Relaxed crystal structures

Rb2ZnI4 (P21/m), relaxed in r2SCAN+rVV10:
{"group": "P2_1/m", "cell": {"a": 7.568, "b": 8.058, "c": 10.285, "beta": 109.8}, "sites": [["Rb", "2e", 0.1942, 0.25, 0.0377], ["Rb", "2e", 0.2966, 0.25, 0.5868], ["Zn", "2e", 0.8036, 0.25, 0.2162], ["I", "2e", 0.5798, 0.25, 0.3597], ["I", "2e", 0.6307, 0.25, 0.9472], ["I", "4f", 0.0255, 0.5066, 0.2798]]}

Cs2SnI4 (Cmce), relaxed in r2SCAN+rVV10:
{"group": "Cmce", "cell": {"a": 8.409, "b": 18.822, "c": 8.978}, "sites": [["Cs", "8f", 0, 0.1366, 0.4713], ["Sn", "4a", 0, 0, 0], ["I", "8e", 0.25, 0.4843, 0.25], ["I", "8f", 0, 0.1661, 0.0426]]}

Cu2HgI4 (P-42m), relaxed in r2SCAN+rVV10:
{"group": "P-42m", "cell": {"a": 6.042, "c": 6.219}, "sites": [["Hg", "1a", 0, 0, 0], ["Cu", "2f", 0.5, 0, 0.5], ["I", "4n", 0.2692, 0.2692, 0.2629]]}

Cu2HgI4 (I-42m), relaxed in r2SCAN+rVV10:
{"group": "I-42m", "cell": {"a": 6.033, "c": 24.804}, "sites": [["Hg", "4e", 0, 0, 0.1262], ["Cu", "4c", 0, 0.5, 0], ["Cu", "4d", 0, 0.5, 0.25], ["I", "8i", 0.2687, 0.2687, 0.0596], ["I", "8i", 0.2733, 0.2733, 0.8093]]}

Rb2SnI4 (Cmce), relaxed in r2SCAN+rVV10:
{"group": "Cmce", "cell": {"a": 8.222, "b": 17.692, "c": 9.113}, "sites": [["Rb", "8f", 0, 0.1334, 0.4583], ["Sn", "4a", 0, 0, 0], ["I", "8e", 0.25, 0.4715, 0.25], ["I", "8f", 0, 0.1733, 0.0706]]}
